Relaxed structures from a DFT study of gaseous GeH2(GeH3); name: (germyl)dihydridogermanium

They can include metastable forms and fragments. An ion may have rearranged or come apart. Learned potentials proposed many of the starting structures.

The neutral form of GeH2(GeH3) (2 Ge and 5 H atoms, doublet), relaxed in ωB97X-D3(BJ):
7
pbc="F F F"
Ge -1.429 0.029 0.139
H -1.838 -0.68 1.443
H -1.919 1.487 0.186
Ge 0.912 -0.172 -0.354
H 1.778 0.489 0.73
H 1.209 0.502 -1.698
H 1.288 -1.655 -0.445

The cation of GeH2(GeH3) (2 Ge and 5 H atoms, charge +1, singlet), relaxed in ωB97X-D3(BJ):
7
pbc="F F F"
Ge -1.284 0.064 0.166
H -2.064 -0.904 1.056
H -2.197 1.14 -0.422
Ge 1.129 -0.067 -0.184
H 1.625 0.621 1.084
H 1.379 0.706 -1.466
H 1.411 -1.56 -0.234

The anion of GeH2(GeH3) (2 Ge and 5 H atoms, charge -1, singlet), relaxed in ωB97X-D3(BJ):
7
pbc="F F F"
Ge -1.709 -0.105 -0.077
H -1.625 -0.56 1.455
H -1.687 1.457 0.275
Ge 0.74 -0.164 -0.326
H 1.677 0.489 0.746
H 1.267 0.49 -1.646
H 1.337 -1.608 -0.428
